Relaxed structures: F-43m BN(110) on I-42d ZnSnSb2(110)

6 cells of BN(110) on 1 of ZnSnSb2(110), with [1-10] along [1-11]; the film is strained by +0.9% and +0.5% in the plane and +0.0% along its normal. The learned potential PET-MAD placed the film on the substrate, for up to three pairs of terminations. DFT then relaxed up to 6 Å on each side of the interface, with the rest of the substrate held and the rest of the film rigid, and the same atoms of each slab alone.

The interface (66 B, 66 N, 20 Sb, 10 Sn and 10 Zn atoms), relaxed in r2SCAN+rVV10:
172
Lattice="7.7172 0 0 -2.595 7.2678 0 0 0 48" pbc="T T F"
Sb -1.461 6.548 6.549
Sb 3.665 2.76 6.589
Sn 6.096 3.931 7.343
Zn 3.426 0.208 7.351
Sb 2.646 6.464 8.936
Zn -2.51 7.201 8.896
Sn 2.552 3.642 9.032
Sb -0.058 2.574 9.195
Sb -1.382 6.269 11.127
Sn 3.859 0 11.264
Zn -1.298 3.634 11.264
Sb 3.919 2.823 11.383
Sb 0.06 2.823 13.368
Sn 0 0 13.487
Zn 2.561 3.634 13.487
Sb 2.484 6.262 13.605
Sb 3.782 2.628 15.59
Zn 3.859 0 15.709
Sn -1.298 3.634 15.709
Sb -1.238 6.457 15.828
Sb 2.621 6.457 17.813
Zn 0 0 17.932
Sn 2.561 3.634 17.932
Sb -0.077 2.628 18.051
Sb -1.375 6.262 20.036
Sn 3.859 0 20.155
Zn -1.298 3.634 20.155
Sb 3.919 2.823 20.274
Sb 0.05 2.772 22.19
Zn 2.524 3.618 22.355
Sn -2.581 7.229 22.424
Sb 2.483 6.236 22.486
Sb 3.773 2.541 24.396
Sn 6.317 3.695 24.374
Zn 1.276 7.237 24.554
Sb -1.228 6.445 24.795
Sb -0.288 2.425 26.544
Sn 2.28 3.735 26.456
Sb 2.338 6.49 26.8
Zn 4.941 7.076 26.789
N 0.355 0.799 28.746
N 2.924 0.878 28.749
N 2.909 4.425 28.75
N 5.485 4.507 28.734
N 5.473 0.915 28.759
B 6.78 1.678 28.771
N 0.335 4.547 28.754
B 1.625 5.332 28.768
B 4.204 5.182 28.885
B 1.641 1.516 28.95
B 4.197 1.559 28.98
B -0.945 5.176 28.955
B 0.341 3.563 29.95
N 1.614 2.635 29.972
N -0.931 2.659 29.973
N 4.197 2.654 29.997
B 2.899 3.52 29.977
B 5.492 3.532 29.958
N -0.958 6.282 29.99
N 1.632 6.294 29.999
N 4.175 6.272 29.968
B -2.253 7.152 29.982
B 0.336 7.156 29.974
B 2.898 7.189 29.974
N 0.339 0.816 31.279
N 2.92 0.819 31.284
N 5.497 0.825 31.283
B 1.623 1.716 31.297
B 4.208 1.721 31.306
B 6.775 1.737 31.273
N 2.906 4.448 31.276
N 0.341 4.457 31.285
N 5.483 4.451 31.279
B -0.948 5.352 31.3
B 1.621 5.366 31.277
B 4.188 5.351 31.288
N 1.628 2.641 32.551
N 4.2 2.641 32.551
N 6.773 2.641 32.551
B 0.339 3.55 32.551
B 2.911 3.55 32.551
B 5.484 3.55 32.551
N -0.956 6.275 32.551
N 1.616 6.275 32.551
N 4.189 6.275 32.551
B -2.245 7.184 32.551
B 0.327 7.184 32.551
B 2.9 7.184 32.551
N 0.347 0.824 33.828
N 2.92 0.824 33.828
N 5.492 0.824 33.828
B 1.631 1.733 33.828
B 4.203 1.733 33.828
B 6.775 1.733 33.828
N 0.336 4.458 33.828
N 2.908 4.458 33.828
N 5.481 4.458 33.828
B -0.953 5.367 33.828
B 1.619 5.367 33.828
B 4.192 5.367 33.828
N 1.628 2.641 35.105
N 4.2 2.641 35.105
N 6.773 2.641 35.105
B 0.339 3.55 35.105
B 2.911 3.55 35.105
B 5.484 3.55 35.105
N -0.956 6.275 35.105
N 1.616 6.275 35.105
N 4.189 6.275 35.105
B -2.245 7.184 35.105
B 0.327 7.184 35.105
B 2.9 7.184 35.105
N 0.347 0.824 36.381
N 2.92 0.824 36.381
N 5.492 0.824 36.381
B 1.631 1.733 36.381
B 4.203 1.733 36.381
B 6.775 1.733 36.381
N 0.336 4.458 36.381
N 2.908 4.458 36.381
N 5.481 4.458 36.381
B -0.953 5.367 36.381
B 1.619 5.367 36.381
B 4.192 5.367 36.381
N 1.628 2.641 37.658
N 4.2 2.641 37.658
N 6.773 2.641 37.658
B 0.339 3.55 37.658
B 2.911 3.55 37.658
B 5.484 3.55 37.658
N -0.956 6.275 37.658
N 1.616 6.275 37.658
N 4.189 6.275 37.658
B -2.245 7.184 37.658
B 0.327 7.184 37.658
B 2.9 7.184 37.658
N 0.348 0.823 38.924
N 2.92 0.823 38.924
N 5.492 0.823 38.924
B 1.63 1.728 38.908
B 4.202 1.728 38.908
B 6.775 1.728 38.908
N 0.336 4.457 38.924
N 2.909 4.457 38.924
N 5.481 4.457 38.924
B -0.954 5.362 38.908
B 1.619 5.362 38.908
B 4.191 5.362 38.908
N -0.945 2.664 40.234
N 1.628 2.664 40.234
N 4.2 2.664 40.234
B 0.339 3.545 40.249
B 2.911 3.545 40.249
B 5.484 3.545 40.249
N -0.956 6.298 40.234
N 1.616 6.298 40.234
N 4.189 6.298 40.234
B -2.245 7.179 40.249
B 0.328 7.179 40.249
B 2.9 7.179 40.249
B 1.631 1.54 41.248
B 4.204 1.54 41.248
B 6.776 1.54 41.248
B -0.953 5.174 41.248
B 1.62 5.174 41.248
B 4.192 5.174 41.248
N 0.345 0.887 41.463
N 2.918 0.887 41.463
N 5.49 0.887 41.463
N 0.334 4.521 41.463
N 2.906 4.521 41.463
N 5.479 4.521 41.463

The strained slab of F-43m BN(110) alone (66 B and 66 N atoms), relaxed in r2SCAN+rVV10:
132
Lattice="7.7172 0 0 -2.595 7.2678 0 0 0 25.92" pbc="T T F"
N 0.297 0.807 6.601
N 2.871 0.806 6.598
N 5.443 0.803 6.598
N 0.285 4.437 6.605
N 2.855 4.439 6.6
N 5.428 4.444 6.601
B 1.584 1.467 6.801
B 4.157 1.465 6.803
B 6.726 1.468 6.8
B -1.002 5.103 6.803
B 1.57 5.101 6.802
B 4.139 5.101 6.803
N 1.581 2.582 7.821
N 4.15 2.579 7.825
N 6.722 2.579 7.826
B 0.289 3.458 7.809
B 2.863 3.461 7.804
B 5.434 3.46 7.802
N -1.006 6.215 7.828
N 1.566 6.216 7.823
N 4.141 6.214 7.824
B -2.296 7.095 7.805
B 0.277 7.096 7.803
B 2.853 7.095 7.805
N 0.303 0.743 9.138
N 2.869 0.742 9.138
N 5.445 0.746 9.139
B 1.584 1.65 9.145
B 4.153 1.645 9.149
B 6.731 1.646 9.148
N 0.287 4.378 9.14
N 2.864 4.376 9.137
N 5.429 4.375 9.137
B -1.004 5.278 9.149
B 1.572 5.28 9.146
B 4.144 5.283 9.146
N 1.579 2.569 10.406
N 4.152 2.569 10.406
N 6.724 2.569 10.406
B 0.29 3.477 10.406
B 2.862 3.477 10.406
B 5.435 3.477 10.406
N -1.005 6.203 10.406
N 1.568 6.203 10.406
N 4.14 6.203 10.406
B -2.294 7.111 10.406
B 0.279 7.111 10.406
B 2.851 7.111 10.406
N 0.298 0.752 11.683
N 2.871 0.752 11.683
N 5.443 0.752 11.683
B 1.582 1.66 11.683
B 4.154 1.66 11.683
B 6.727 1.66 11.683
N 0.287 4.386 11.683
N 2.86 4.386 11.683
N 5.432 4.386 11.683
B -1.002 5.294 11.683
B 1.571 5.294 11.683
B 4.143 5.294 11.683
N 1.579 2.569 12.96
N 4.152 2.569 12.96
N 6.724 2.569 12.96
B 0.29 3.477 12.96
B 2.862 3.477 12.96
B 5.435 3.477 12.96
N -1.005 6.203 12.96
N 1.568 6.203 12.96
N 4.14 6.203 12.96
B -2.294 7.111 12.96
B 0.279 7.111 12.96
B 2.851 7.111 12.96
N 0.298 0.752 14.237
N 2.871 0.752 14.237
N 5.443 0.752 14.237
B 1.582 1.66 14.237
B 4.154 1.66 14.237
B 6.727 1.66 14.237
N 0.287 4.386 14.237
N 2.86 4.386 14.237
N 5.432 4.386 14.237
B -1.002 5.294 14.237
B 1.571 5.294 14.237
B 4.143 5.294 14.237
N 1.579 2.569 15.514
N 4.152 2.569 15.514
N 6.724 2.569 15.514
B 0.29 3.477 15.514
B 2.862 3.477 15.514
B 5.435 3.477 15.514
N -1.005 6.203 15.514
N 1.568 6.203 15.514
N 4.14 6.203 15.514
B -2.294 7.111 15.514
B 0.279 7.111 15.514
B 2.851 7.111 15.514
N 0.299 0.751 16.78
N 2.871 0.751 16.78
N 5.444 0.751 16.78
B 1.581 1.655 16.764
B 4.153 1.655 16.764
B 6.726 1.655 16.764
N 0.288 4.385 16.78
N 2.86 4.385 16.78
N 5.432 4.385 16.78
B -1.003 5.289 16.764
B 1.57 5.289 16.764
B 4.142 5.289 16.764
N 1.579 2.591 18.089
N 4.151 2.591 18.089
N 6.724 2.591 18.089
B 0.29 3.473 18.105
B 2.863 3.473 18.105
B 5.435 3.473 18.105
N -1.005 6.225 18.089
N 1.568 6.225 18.089
N 4.14 6.225 18.089
B -2.293 7.106 18.105
B 0.279 7.106 18.105
B 2.851 7.106 18.105
B 1.582 1.468 19.104
B 4.155 1.468 19.104
B 6.727 1.468 19.104
B -1.001 5.102 19.104
B 1.571 5.102 19.104
B 4.143 5.102 19.104
N 0.297 0.815 19.319
N 2.869 0.815 19.319
N 5.442 0.815 19.319
N 0.285 4.449 19.319
N 2.858 4.449 19.319
N 5.43 4.449 19.319
